Relaxed surfaces of AlF3 (P21/m)

Miller indices refer to the conventional cell with roughly a = 6.9 Å, b = 7.1 Å, c = 14.7 Å, beta = 90.0°. A slab's termination, or an adsorbate's site, needn't be the most stable one. Unless it was free, the lattice is the bulk crystal's, which may come from another functional.

A (001) slab (14 Al and 42 F atoms), relaxed in r2SCAN:
56
Lattice="6.9145 0 0 0 7.0939 0 0 0 28.6564" pbc="T T F"
F 0.01 5.257 6.106
Al 0.009 5.258 7.734
F 1.218 4.005 8.291
F 5.713 4.006 8.289
F 1.218 6.51 8.291
F 5.713 6.509 8.289
F 3.465 3.688 9.501
F 3.465 6.827 9.5
F 1.857 1.711 9.591
F 5.075 1.711 9.584
Al 5.198 3.494 9.949
Al 5.198 7.021 9.949
Al 1.733 3.495 9.952
Al 1.733 7.021 9.952
F 0.008 0.174 10.393
F 0.008 3.247 10.393
F 1.592 5.258 10.369
F 5.337 5.258 10.368
F 2.185 0.145 11.68
F 4.747 0.152 11.676
F 2.185 3.276 11.68
F 4.747 3.27 11.676
F 3.473 5.258 12.745
Al 3.469 3.461 12.925
Al 3.469 7.055 12.925
F 3.461 1.711 13.071
F 2.307 3.489 14.333
F 4.645 3.479 14.323
F 2.307 7.026 14.333
F 4.645 7.036 14.323
F 3.491 5.258 15.586
Al 3.483 3.508 15.731
Al 3.483 7.008 15.731
F 3.479 1.711 15.911
F 2.205 3.699 16.981
F 4.767 3.692 16.976
F 2.205 6.817 16.98
F 4.767 6.823 16.976
F 1.615 1.711 18.288
F 5.36 1.711 18.288
F 0.029 3.721 18.263
F 0.029 6.794 18.263
Al 1.754 3.474 18.707
Al 5.219 3.474 18.704
Al 1.754 7.041 18.707
Al 5.219 7.041 18.704
F 1.876 5.258 19.072
F 5.095 5.258 19.065
F 3.487 0.141 19.156
F 3.487 3.28 19.156
F 1.239 0.459 20.368
F 5.734 0.458 20.366
F 1.239 2.962 20.368
F 5.734 2.963 20.366
Al 0.028 1.711 20.922
F 0.027 1.711 22.551

A (120) slab (56 Al and 168 F atoms), relaxed in r2SCAN with the first 74 atoms held:
224
Lattice="14.7365 0 0 0.0351 15.5423 0 0 0 26.5587" pbc="T T F"
F 1.277 1.878 10.931
F 13.472 1.912 10.925
F 1.294 9.455 11.309
F 13.49 9.47 11.341
F 3.479 3.018 11.508
F 11.31 10.782 11.504
F 5.964 14.303 11.564
F 8.839 14.276 11.55
Al 0.018 2.914 11.701
Al 0.035 10.686 11.701
F 8.843 7.068 11.839
F 11.293 2.811 11.895
F 5.968 7.095 11.853
F 3.496 10.589 11.899
F 1.317 11.901 12.062
F 13.512 11.916 12.094
F 12.038 0.431 12.421
F 3.183 8.098 12.367
F 1.299 3.917 12.478
F 13.495 3.951 12.472
Al 11.761 4.445 12.486
Al 3.02 4.455 12.492
F 10.024 4.93 12.489
F 4.744 4.98 12.5
Al 3.037 12.226 12.492
Al 11.779 12.216 12.486
F 2.849 0.817 12.619
F 7.384 5.063 12.579
F 11.488 8.464 12.555
F 4.762 12.539 12.914
F 10.042 12.501 12.879
F 7.402 12.652 12.935
F 14.731 1.824 13.135
F 12.223 6.083 13.083
F 2.584 13.867 13.09
Al 5.991 6.003 13.284
Al 8.798 5.978 13.274
Al 6.008 13.773 13.287
Al 8.816 13.75 13.272
F 0.058 10.158 13.424
F 2.566 5.898 13.475
F 12.241 13.657 13.469
F 7.423 14.872 13.624
F 10.062 14.984 13.645
F 4.782 15.023 13.68
F 11.94 11.164 13.94
F 3.301 3.518 14.004
F 7.405 6.918 13.98
F 10.045 7.001 14.059
F 4.765 7.051 14.07
Al 3.028 7.537 14.072
Al 11.77 7.526 14.067
F 1.294 8.03 14.087
F 13.49 8.065 14.08
F 2.751 11.55 14.138
Al 3.045 15.308 14.072
Al 11.787 15.298 14.067
F 11.606 3.883 14.191
F 1.277 0.065 14.465
F 13.472 0.08 14.497
F 11.293 1.392 14.66
F 5.947 4.913 14.72
F 8.821 4.886 14.706
F 3.496 9.171 14.664
Al 0.018 1.296 14.857
Al 0.035 9.067 14.857
F 5.985 13.247 15.009
F 8.86 13.22 14.995
F 3.479 1.199 15.055
F 11.31 8.963 15.051
F 1.299 2.511 15.218
F 13.495 2.526 15.25
F 1.317 10.069 15.634
F 13.512 10.103 15.628
F 8.272 1.492 5.905
F 7.37 8.209 5.965
F 11.789 2.456 6.371
F 3.423 2.638 6.429
F 10.987 10.246 6.68
F 3.827 10.12 6.78
F 0.119 13.353 7.161
Al 7.362 8.88 7.447
Al 8.341 1.968 7.456
F 9.686 3.029 7.743
F 3.245 6.804 7.715
F 7.334 10.494 7.739
F 1.307 11.165 7.725
F 13.5 11.228 7.705
F 11.894 14.316 7.672
Al 11.544 3.146 7.826
Al 2.851 3.039 7.882
F 1.143 3.423 7.901
Al 11.868 10.792 7.923
Al 2.978 10.924 7.9
F 2.722 14.886 7.928
F 11.636 7.327 8.002
F 13.412 3.517 8.05
F 6.94 2.412 8.221
F 11.297 4.8 8.24
F 3.616 12.451 8.326
F 6.059 8.187 8.417
F 8.682 8.202 8.404
F 8.912 0.728 8.543
Al 0.041 12.375 8.492
F 3.48 4.423 8.654
Al 14.668 4.564 8.673
F 1.252 5.696 8.817
F 11.216 12.109 8.789
F 13.528 5.847 8.894
F 3.061 1.93 9.172
Al 3.032 6.156 9.237
F 11.531 2.287 9.346
Al 11.743 6.234 9.269
F 12.056 9.724 9.26
Al 11.795 13.837 9.262
Al 3.009 13.937 9.27
F 4.816 14.505 9.278
F 2.941 10.154 9.441
F 1.39 13.174 9.406
F 13.484 13.223 9.406
F 10.012 14.216 9.393
F 7.355 14.488 9.361
F 9.994 6.367 9.735
F 4.752 6.383 9.765
F 7.384 6.493 9.796
F 14.758 11.168 9.946
F 2.504 7.702 10
F 12.231 15.465 9.969
Al 5.985 7.606 10.135
Al 8.793 7.607 10.122
Al 8.852 15.313 10.07
Al 6.021 15.33 10.193
F 0.053 3.98 10.281
F 2.63 15.286 10.432
F 12.256 7.481 10.454
F 7.394 8.716 10.516
F 10.046 8.838 10.482
F 4.756 8.852 10.517
F 7.379 0.794 10.688
F 4.811 1.002 10.743
F 11.922 5.015 10.735
F 10.002 0.879 10.843
F 3.392 12.938 10.834
Al 3.008 1.378 10.933
Al 11.756 1.351 10.912
F 2.734 5.348 10.909
Al 3.025 9.132 10.936
Al 11.771 9.128 10.935
F 11.609 13.259 11.037
F 3.216 14.264 15.522
Al 11.764 2.849 15.623
Al 3.018 2.853 15.624
F 12.055 6.633 15.649
Al 3.033 10.631 15.647
Al 11.781 10.603 15.626
F 4.787 11.103 15.715
F 11.432 14.586 15.725
F 2.867 6.966 15.823
F 9.978 10.979 15.816
F 7.41 11.187 15.87
F 10.033 3.129 16.041
F 7.395 3.265 16.043
F 4.743 3.143 16.077
F 2.533 4.5 16.105
F 12.194 12.237 16.126
F 14.736 8.002 16.277
Al 5.996 4.374 16.437
Al 8.804 4.375 16.424
Al 8.803 12.193 16.365
Al 5.972 12.211 16.489
F 0.031 0.813 16.613
F 12.285 4.279 16.558
F 2.594 12.058 16.59
F 7.405 5.488 16.763
F 4.795 5.614 16.824
F 10.037 5.598 16.793
F 11.848 1.827 17.117
F 3.258 9.694 17.213
F 7.469 13.035 17.197
F 4.812 13.307 17.166
F 1.34 14.3 17.152
F 13.434 14.349 17.152
F 2.733 2.257 17.298
Al 3.046 5.748 17.29
Al 11.757 5.825 17.322
F 10.008 13.018 17.281
Al 11.816 13.587 17.289
Al 3.029 13.687 17.297
F 11.728 10.052 17.387
F 1.261 6.134 17.665
F 13.537 6.285 17.742
F 3.608 15.414 17.77
Al 0.121 7.417 17.886
F 11.309 7.558 17.905
F 5.877 11.253 18.016
F 8.73 3.794 18.142
Al 0.047 15.148 18.066
F 6.107 3.779 18.155
F 11.208 15.072 18.233
F 3.492 7.181 18.319
F 7.849 9.569 18.337
F 1.377 8.464 18.509
Al 2.921 1.189 18.636
F 3.153 4.654 18.556
F 12.102 12.638 18.631
Al 11.812 1.057 18.659
F 13.646 8.558 18.658
Al 3.245 8.836 18.732
Al 11.938 8.942 18.676
F 13.482 0.816 18.834
F 7.455 1.487 18.819
F 11.544 5.177 18.844
F 5.103 8.952 18.816
F 1.289 0.753 18.854
F 2.93 13.207 18.887
Al 7.427 3.101 19.112
Al 6.449 10.013 19.103
F 14.706 14.17 19.398
F 10.962 1.861 19.779
F 3.802 1.735 19.879
F 11.366 9.343 20.129
F 3 9.525 20.188
F 7.419 3.772 20.594
F 6.517 10.489 20.654

A (201) slab (56 Al and 168 F atoms), relaxed in r2SCAN with the first 92 atoms held:
224
Lattice="7.0939 0 0 0 30.2561 0 0 0 27.391" pbc="T T F"
F 5.32 11.259 11.09
F 1.773 26.479 11.243
F 3.766 9.25 11.343
F 6.875 9.25 11.343
Al 0 11.04 11.318
Al 3.547 11.04 11.318
F 0.213 12.829 11.28
F 3.334 12.829 11.28
Al 0 26.166 11.324
Al 3.547 26.166 11.324
F 1.773 5.051 11.388
F 5.32 25.859 11.399
F 1.773 10.825 11.553
Al 3.548 5.022 11.704
Al 7.092 5.022 11.704
F 0.234 15.31 11.834
F 3.313 15.31 11.834
F 5.32 4.927 12.008
F 1.773 7.857 12.015
F 3.781 27.73 12.189
F 6.86 27.73 12.189
Al 0.001 7.761 12.319
Al 3.546 7.761 12.319
F 5.32 1.958 12.47
F 5.32 7.733 12.636
F 1.773 17.181 12.624
Al 0 1.743 12.705
Al 3.547 1.743 12.705
F 0.219 3.533 12.681
F 3.328 3.533 12.681
Al 0 16.873 12.699
Al 3.547 16.873 12.699
F 3.76 30.21 12.743
F 6.881 30.21 12.743
F 5.32 16.561 12.78
F 1.773 1.524 12.934
F 0.22 25.324 12.901
F 3.327 25.324 12.901
F 0.2 6.14 13.129
F 3.347 6.14 13.129
F 3.763 11.094 13.108
F 6.877 11.094 13.108
F 1.773 28.743 13.382
F 3.78 18.445 13.552
F 6.861 18.445 13.552
Al 0 28.693 13.696
Al 3.547 28.693 13.696
F 0.233 8.685 13.839
F 3.314 8.685 13.839
F 5.32 28.643 14.009
F 0.216 16.036 14.283
F 3.33 16.036 14.283
F 3.747 20.99 14.262
F 6.894 20.99 14.262
F 3.767 1.806 14.491
F 6.874 1.806 14.491
F 5.32 25.606 14.457
F 1.773 10.569 14.611
F 0.213 27.176 14.648
F 3.334 27.176 14.648
Al 0 10.256 14.692
Al 3.547 10.256 14.692
F 3.766 23.597 14.71
F 6.875 23.597 14.71
Al 0 25.387 14.686
Al 3.547 25.387 14.686
F 5.32 9.949 14.767
F 1.773 19.397 14.755
F 1.773 25.172 14.921
Al 3.548 19.369 15.072
Al 7.092 19.369 15.072
F 0.234 29.656 15.202
F 3.313 29.656 15.202
F 5.32 19.273 15.376
F 1.773 22.203 15.383
F 3.781 11.82 15.557
F 6.86 11.82 15.557
Al 0.001 22.108 15.687
Al 3.546 22.108 15.687
F 5.32 16.305 15.838
F 1.773 1.271 15.992
F 0.219 17.88 16.048
F 3.328 17.88 16.048
F 5.32 22.079 16.003
F 5.32 0.651 16.148
Al 0 0.964 16.067
Al 3.547 0.964 16.067
F 3.76 14.3 16.111
F 6.881 14.3 16.111
Al 0 16.09 16.073
Al 3.547 16.09 16.073
F 1.773 15.87 16.302
F 5.373 0.235 6.14
F 3.409 27.246 6.237
F 0.03 11.5 6.49
F 3.517 11.494 6.492
F 3.6 22.301 7.597
F 7.067 22.302 7.587
F 5.399 26.618 7.739
F 6.697 28.68 7.651
Al 5.371 30.083 7.718
F 6.795 3.039 7.753
F 0.124 19.038 7.92
F 3.44 19.041 7.919
F 0.247 25.225 7.891
F 3.367 25.175 7.92
Al 3.604 27.022 7.868
Al 0.004 11.934 8.068
Al 3.544 11.933 8.068
Al 7.075 27.013 8.085
F 1.72 27.277 8.105
F 1.774 12.275 8.162
F 4.212 28.837 8.179
F 3.99 1.089 8.306
F 5.321 11.704 8.266
F 5.334 20.679 8.413
F 1.783 20.834 8.586
F 6.538 0.656 8.742
Al 0.001 20.793 8.69
Al 3.57 20.8 8.688
F 3.781 13.566 8.758
F 6.862 13.567 8.758
F 1.783 23.514 8.846
F 5.347 23.881 8.801
Al 0.026 23.657 8.86
Al 3.553 23.671 8.88
F 1.844 2.411 9.041
F 5.326 17.914 9.127
Al 7.031 2.463 9.291
F 3.585 16.1 9.317
F 7.064 16.1 9.317
Al 3.57 17.988 9.44
Al 7.082 17.985 9.441
Al 3.558 2.363 9.451
F 0.214 10.932 9.518
F 3.334 10.931 9.518
F 1.779 17.862 9.498
F 3.72 26.975 9.702
F 5.274 2.489 9.769
F 6.867 27.111 9.806
F 3.699 22.169 9.888
F 6.975 22.172 9.885
F 1.775 14.438 10.017
F 3.553 4.045 10.114
F 3.587 19.715 10.098
F 7.072 19.714 10.1
F 7.036 4.083 10.172
Al 0.016 14.473 10.285
Al 3.534 14.474 10.284
F 3.397 24.605 10.434
F 0.161 24.661 10.373
F 5.321 14.485 10.528
F 0.268 1.681 10.913
F 3.757 6.63 10.892
F 6.883 6.643 10.898
F 3.273 1.537 10.95
F 3.796 17.671 11.17
F 6.847 17.672 11.17
F 0.25 9.458 16.221
F 3.3 9.458 16.221
F 6.82 25.593 16.441
F 0.21 20.5 16.499
F 3.336 20.487 16.493
F 3.815 25.449 16.478
F 1.775 12.645 16.863
F 3.708 2.469 17.018
F 6.944 2.525 16.957
Al 3.562 12.657 17.107
Al 7.081 12.656 17.107
F 3.489 23.047 17.219
F 0.04 7.415 17.293
F 3.525 7.416 17.291
F 0.006 23.085 17.277
F 5.322 12.691 17.374
F 0.152 4.961 17.504
F 3.428 4.958 17.506
F 3.32 0.018 17.585
F 1.727 24.641 17.622
F 0.173 0.155 17.689
Al 3.536 9.145 17.95
F 5.326 9.267 17.893
F 3.761 16.198 17.873
F 6.881 16.199 17.873
Al 0.011 24.766 17.94
Al 0.023 9.142 17.951
F 0.038 11.029 18.074
F 3.517 11.03 18.074
Al 3.484 24.667 18.1
F 1.779 9.216 18.264
F 5.391 24.719 18.35
Al 0.006 3.459 18.511
Al 3.573 3.473 18.531
F 5.33 3.616 18.545
F 1.8 3.249 18.59
F 0.234 13.564 18.633
F 3.315 13.563 18.633
F 2.991 26.474 18.649
Al 0.023 6.33 18.703
Al 3.548 6.337 18.702
F 5.33 6.296 18.805
F 1.787 6.451 18.978
F 1.774 15.426 19.125
F 0.443 26.04 19.086
F 5.321 14.855 19.229
F 0.665 28.549 19.212
Al 3.529 0.117 19.307
Al 3.551 15.196 19.323
Al 7.091 15.197 19.323
F 5.267 30.109 19.286
Al 0.057 0.108 19.523
F 3.794 1.905 19.5
F 6.914 1.955 19.471
F 3.671 8.092 19.471
F 6.987 8.089 19.473
F 3.248 24.091 19.638
F 1.852 0.512 19.652
Al 1.824 27.303 19.673
F 3.15 28.706 19.74
F 0.053 4.829 19.794
F 3.52 4.828 19.804
F 3.577 15.63 20.901
F 7.064 15.636 20.899
F 6.956 30.14 21.154
F 1.826 26.895 21.251

A (100) slab (28 Al and 84 F atoms), relaxed in r2SCAN with the first 44 atoms held:
112
Lattice="7.0939 0 0 0 14.7365 0 0 0 27.749" pbc="T T F"
F 0.2 7.388 11.562
F 3.347 7.388 11.562
F 0.219 4.747 11.722
F 3.328 4.747 11.722
F 0.233 10.027 11.672
F 3.314 10.027 11.672
F 5.32 3.165 11.877
F 1.773 12.038 11.993
Al 0 11.752 12.143
Al 3.547 11.752 12.143
Al 0 3.01 12.155
Al 3.547 3.01 12.155
F 5.32 11.47 12.287
F 1.773 2.849 12.427
F 3.76 1.277 12.6
F 6.881 1.277 12.6
F 3.781 13.472 12.628
F 6.86 13.472 12.628
F 1.773 14.731 13.558
Al 0 0.018 13.874
Al 3.547 0.018 13.874
F 3.767 3.479 13.879
F 6.874 3.479 13.879
F 0.22 11.293 13.87
F 3.327 11.293 13.87
F 5.32 0.04 14.191
F 0.234 1.299 15.121
F 3.313 1.299 15.121
F 0.213 13.495 15.149
F 3.334 13.495 15.149
F 5.32 11.923 15.322
F 1.773 3.301 15.462
Al 0 3.02 15.606
Al 3.547 3.02 15.606
Al 0 11.761 15.594
Al 3.547 11.761 15.594
F 5.32 2.734 15.756
F 1.773 11.606 15.872
F 3.766 10.024 16.027
F 6.875 10.024 16.027
F 3.78 4.744 16.077
F 6.861 4.744 16.077
F 3.747 7.384 16.187
F 6.894 7.384 16.187
F 5.385 0.037 6.122
F 6.819 3.143 7.014
F 3.33 11.695 6.953
Al 5.369 0.036 7.75
F 4.011 1.392 8.019
F 6.725 13.449 8.057
F 1.842 2.766 8.428
F 5.401 11.475 8.444
F 4.197 13.675 8.485
F 6.517 1.099 8.563
Al 7.038 2.935 8.646
Al 3.607 11.839 8.581
Al 3.551 2.887 8.835
Al 7.063 11.885 8.803
F 1.71 12.099 8.805
F 5.266 3.172 9.071
F 0.062 4.708 9.118
F 3.44 4.665 9.084
F 0.127 10.116 9.095
F 3.497 10.07 9.088
F 3.766 7.37 9.261
F 6.884 7.382 9.261
F 1.779 8.713 10.146
F 1.777 6.03 10.186
F 0.249 2.555 10.42
Al 0.017 5.957 10.396
Al 3.525 5.976 10.402
Al 0.032 8.787 10.378
Al 3.534 8.808 10.365
F 3.741 12.186 10.39
F 3.298 2.411 10.486
F 5.336 8.952 10.55
F 6.832 12.318 10.468
F 5.311 5.831 10.58
F 1.789 5.819 17.199
F 1.764 8.941 17.169
F 3.285 2.453 17.281
Al 7.072 8.796 17.347
F 3.796 12.217 17.329
F 6.845 12.36 17.263
F 0.194 2.586 17.359
Al 3.579 5.984 17.371
Al 7.081 5.964 17.384
Al 3.564 8.814 17.353
F 5.326 6.059 17.603
F 5.324 8.741 17.563
F 0.219 7.401 18.488
F 3.337 7.39 18.488
F 3.609 10.064 18.631
F 3.674 4.655 18.654
F 7.044 4.702 18.661
F 6.987 10.107 18.665
F 1.719 11.6 18.678
F 5.256 2.673 18.944
Al 3.516 2.886 18.946
Al 0.004 11.885 18.914
Al 3.491 11.836 19.103
Al 0.06 2.933 19.168
F 2.97 13.673 19.186
F 0.65 1.097 19.264
F 1.854 3.296 19.305
F 5.389 12.006 19.321
F 3.178 1.323 19.692
F 0.465 13.38 19.73
Al 1.822 -0.001 19.999
F 3.272 11.629 20.735
F 6.877 3.076 20.796
F 1.838 14.735 21.627

A (110) slab (42 Al and 126 F atoms), relaxed in r2SCAN with the first 70 atoms held:
168
Lattice="9.9062 0 0 -0.0261 14.7365 0 0 0 28.7189" pbc="T T F"
F 4.136 5.936 11.139
F 4.153 8.811 11.117
F 1.905 4.751 11.204
F 1.94 10.031 11.177
Al 6.399 11.755 11.348
Al 1.449 3.013 11.36
Al 6.406 3.013 11.356
Al 1.441 11.755 11.352
F 0.988 1.278 11.531
F 0.932 13.474 11.536
F 8.669 0.038 11.581
F 6.257 10.018 11.811
F 6.241 4.738 11.856
F 6.136 7.377 11.911
F 5.042 2.557 12.446
F 0.087 3.479 12.442
F 7.859 11.919 12.39
F 2.815 12.043 12.483
Al 0.254 0.018 12.592
Al 5.188 5.983 12.603
Al 5.2 8.79 12.581
F 7.572 2.729 12.701
F 0.394 11.293 12.742
F 5.345 12.215 12.738
F 2.529 2.853 12.794
F 4.251 7.395 13.273
F 4.147 10.035 13.328
F 4.131 4.754 13.373
F 9.455 1.299 13.648
F 1.718 14.734 13.603
F 9.399 13.494 13.653
Al 3.989 3.017 13.836
Al 8.946 3.018 13.832
Al 3.981 11.759 13.828
Al 8.939 11.76 13.824
F 8.448 4.742 14.007
F 6.251 8.836 14.045
F 8.482 10.022 13.98
F 6.235 5.961 14.067
F 8.39 7.381 14.108
F 3.833 1.284 14.304
F 3.807 13.479 14.339
F 5.453 3.175 14.875
F 2.619 11.297 14.911
F 7.575 12.219 14.912
F 0.41 3.302 14.967
Al 2.794 0.022 15.068
Al 7.726 5.987 15.077
Al 7.742 8.794 15.059
F 7.892 2.562 15.224
F 2.942 3.484 15.224
F 5.151 11.479 15.169
F 0.109 11.606 15.261
F 1.754 1.303 15.797
F 1.728 13.498 15.832
F 7.077 7.4 16.027
F 9.216 5.945 16.09
F 9.233 8.82 16.068
F 7.02 10.04 16.129
F 6.985 4.76 16.155
Al 1.58 3.022 16.307
Al 6.529 3.022 16.312
Al 1.572 11.764 16.299
Al 6.521 11.764 16.304
F 3.843 0.047 16.532
F 6.068 1.287 16.483
F 6.012 13.483 16.488
F 1.414 4.747 16.807
F 1.43 10.027 16.762
F 1.31 7.386 16.863
F 4.874 14.701 6.346
F 8.566 2.643 7.301
F 8.747 12.183 7.297
F 2.836 12.055 7.519
F 2.761 2.846 7.627
Al 5.017 14.427 7.944
F 5.308 12.571 7.988
F 4.673 1.451 8.516
F 8.86 9.978 8.536
F 8.903 4.791 8.578
F 6.607 14.687 8.657
F 8.639 7.401 8.8
Al 3.779 2.918 8.924
Al 8.837 2.983 8.876
Al 8.754 11.772 8.878
Al 3.806 12.004 8.867
F 3.494 10.095 9.033
F 3.413 4.73 9.083
F 3.301 7.398 9.078
F 3.862 13.926 9.149
F 1.114 5.964 9.215
F 1.122 8.861 9.192
F 8.699 1.269 9.426
F 8.661 13.468 9.479
Al 9.335 6.033 9.743
Al 9.341 8.799 9.735
F 7.32 11.406 9.847
F 0.405 3.146 9.866
F 5.159 3.311 10.034
Al 2.741 8.855 10.036
Al 7.632 0.009 10.125
F 7.577 3.343 10.061
Al 2.701 6.002 10.091
F 0.159 11.539 10.066
F 2.488 12.212 10.055
F 2.791 2.462 10.314
F 4.91 11.673 10.332
F 9.703 7.421 10.809
F 6.559 1.274 10.889
F 6.558 13.516 10.947
F 8.742 5.238 11.071
F 2.167 7.419 11.077
F 8.714 9.6 11.051
F 3.035 12.005 17.313
F 0.202 2.565 17.406
F 5.143 3.488 17.383
F 7.891 12.038 17.436
Al 5.339 0.027 17.528
Al 0.394 8.787 17.53
Al 0.378 6.003 17.552
F 2.694 2.648 17.68
F 5.498 11.327 17.747
F 7.547 2.909 17.797
F 0.552 12.205 17.752
F 9.341 7.404 18.236
F 9.248 10.042 18.32
F 9.237 4.751 18.365
F 4.641 1.321 18.611
F 4.563 13.514 18.623
F 6.755 14.723 18.637
Al 4.081 3.021 18.716
Al 9.045 3.026 18.74
Al 4.076 11.792 18.709
Al 9.042 11.753 18.734
F 3.46 4.653 18.902
F 3.527 10.132 18.859
F 1.419 5.974 19.035
F 3.581 7.381 18.975
F 1.452 8.855 19.01
F 8.819 1.323 19.198
F 8.815 13.437 19.258
F 0.557 3.063 19.896
F 5.416 3.367 19.92
F 7.663 11.216 19.869
F 2.698 12.33 19.856
Al 2.994 6.026 20.034
Al 3.045 8.777 20.002
Al 7.922 0.024 20.081
F 3.097 2.503 20.23
F 8.043 3.541 20.235
F 0.189 11.553 20.237
F 5.037 11.635 20.271
F 6.753 1.304 20.808
F 4.379 5.74 20.94
F 4.462 9.012 20.876
F 6.778 13.476 20.868
F 2.317 7.425 20.96
Al 6.551 11.786 21.045
Al 6.634 2.995 21.053
Al 1.765 3.151 21.111
F 2.154 10.031 21.13
Al 1.683 11.651 21.071
F 2.039 4.816 21.167
F 8.932 0.08 21.412
F 1.439 2.389 22.499
F 6.728 11.212 22.545
F 1.684 12.487 22.457
F 6.439 3.461 22.588

A (11-1) slab (42 Al and 126 F atoms), relaxed in r2SCAN with the first 71 atoms held:
168
Lattice="9.9062 0 0 -4.8524 15.5546 0 0 0 28.0539" pbc="T T F"
F 2.779 12.803 11.203
F 1.177 10.816 11.259
F -2.264 12.949 11.251
F 6.824 8.092 11.399
F 0.265 13.194 11.439
F 1.491 0.303 11.457
F 3.579 1.745 11.712
F 5.199 3.72 11.651
F 0.156 3.869 11.698
F 5.22 12.321 11.736
F 2.688 4.124 11.884
F -0.944 6.733 11.921
F 4.319 14.697 11.899
F 7.639 3.25 12.177
F 1.056 8.345 12.195
F 6.731 5.629 12.36
Al 0.12 9.897 12.38
Al -1.099 13.109 12.617
Al 3.859 13.108 12.613
F -1.273 14.901 12.554
F -0.933 11.315 12.692
Al 2.54 0.792 12.837
F 1.161 5.825 12.983
F 1.5 2.238 13.121
Al 1.326 4.031 13.058
Al 6.275 4.032 13.062
Al 0.108 7.242 13.295
F 3.403 11.51 13.315
F -0.829 8.795 13.48
F 2.495 13.889 13.498
F 5.815 2.442 13.776
F 1.171 10.407 13.754
F -2.461 13.016 13.791
F 4.914 4.818 13.939
F 0.072 13.27 13.977
F 4.935 13.42 14.024
F -3.352 15.395 13.963
F 3.589 1.282 14.218
F -0.038 3.946 14.236
F 3.31 9.048 14.276
F 2.492 4.19 14.424
F -0.949 6.323 14.416
F 7.355 4.337 14.472
F 5.785 0.035 14.59
F 1.155 7.688 14.69
Al 2.662 10.69 14.728
F 3.368 6.513 15.02
Al -3.508 13.9 14.958
Al 1.441 13.901 14.963
Al 5.08 1.585 15.183
F 1.94 12.211 15.345
Al -1.091 4.824 15.408
Al 3.866 4.823 15.403
Al 2.646 8.034 15.638
F 4.153 11.036 15.676
F 4.375 3.135 15.776
F -2.048 14.387 15.894
F 2.815 14.534 15.942
F -3.65 12.401 15.95
F 6.571 1.888 16.148
F 1.998 9.676 16.09
F -4.561 14.779 16.13
F 0.373 5.304 16.342
F 8.659 3.329 16.403
F 5.236 5.454 16.389
F 0.394 13.906 16.427
F 4.345 0.727 16.59
F 7.768 5.708 16.575
F 4.136 8.317 16.612
F 2.812 4.835 16.868
F 6.136 9.929 16.886
F 5.656 8.281 6.096
F -0.889 11.016 6.546
F 2.429 14.862 6.527
F 1.695 2.875 6.567
F 7.015 2.367 6.91
F 5.127 10.644 7.152
F 4.363 2.307 7.386
Al 5.051 8.822 7.509
F 3.489 4.744 7.647
F 3.53 12.833 7.618
Al 2.851 3.082 7.67
F -0.816 13.412 7.662
F 4.486 7.089 8.007
Al -1.208 11.811 7.953
F 3.47 9.437 8.076
Al 2.369 14.812 8.146
F 5.894 4.303 8.185
Al 3.785 11.267 8.169
Al 6.111 2.391 8.284
F 6.156 0.592 8.566
Al 4.815 5.532 8.679
F -1.692 10.007 8.661
F -2.775 12.201 8.75
F 0.875 0.735 9.044
F 6.006 8.885 8.969
F 2.307 11.286 9.133
F -0.097 3.421 9.24
F 1.505 13.684 9.169
F 3.612 15.165 9.299
F 2.581 2.934 9.399
F -0.136 11.735 9.394
F 4.825 11.458 9.528
F 7.343 2.648 9.582
F -1.771 7.495 9.574
F 4.924 2.464 9.677
F 5.971 6.218 9.859
F -4.22 13.903 9.91
F 3.887 4.944 10.009
Al -2.369 9.147 10.009
Al 0.069 0.041 10.335
F 8.109 4.95 10.336
Al -3.641 12.288 10.295
Al 1.308 12.29 10.259
Al 8.766 3.235 10.537
F -3.11 10.607 10.739
Al 3.76 3.248 10.751
Al 7.468 6.458 10.919
F 9.148 1.513 10.979
F -0.903 9.426 11.011
Al 5.156 11.508 17.015
F 1.975 7.183 17.073
F 8.738 0.935 17.253
Al -0.899 14.723 17.303
Al 3.935 14.693 17.287
F 4.111 12.88 17.354
Al 7.619 2.337 17.522
Al 1.419 5.561 17.734
Al 6.419 5.578 17.696
F 6.217 7.406 17.749
F 6.598 3.842 17.836
Al 5.182 8.864 17.945
F -1.422 13.102 18.088
F 4.253 10.386 18.164
F -2.263 15.534 18.243
F -3.705 11.998 18.435
F 6.56 1.372 18.537
F 0.128 6.683 18.527
F 2.658 14.649 18.472
F 0.856 4.261 18.627
F 5.186 14.658 18.66
F 0.111 14.953 18.721
F 0.804 1.551 19.044
F 8.557 2.808 19.003
F 5.088 5.511 18.983
F 7.571 5.845 19.158
F 4.171 7.988 19.185
F 2.477 6.003 19.257
F -1.352 10.852 19.307
F 6.222 9.351 19.429
Al -2.325 12.388 19.381
Al -3.46 15.483 19.494
F -1.426 8.334 19.738
Al -0.971 6.659 19.812
Al 1.567 15.525 19.794
Al 3.967 6.429 19.903
F -2.697 13.942 20.114
Al -0.484 1.887 20.264
F 8.183 0.699 20.374
Al -2.312 9.787 20.418
F 1.648 14.104 20.688
F 5.489 0.99 20.756
F -2.921 11.487 20.797
F 0.744 0.4 21.008
F -0.447 6.237 21.28
F -0.207 2.971 21.449
F 4.23 6.441 21.497
F -2.192 9.269 21.96
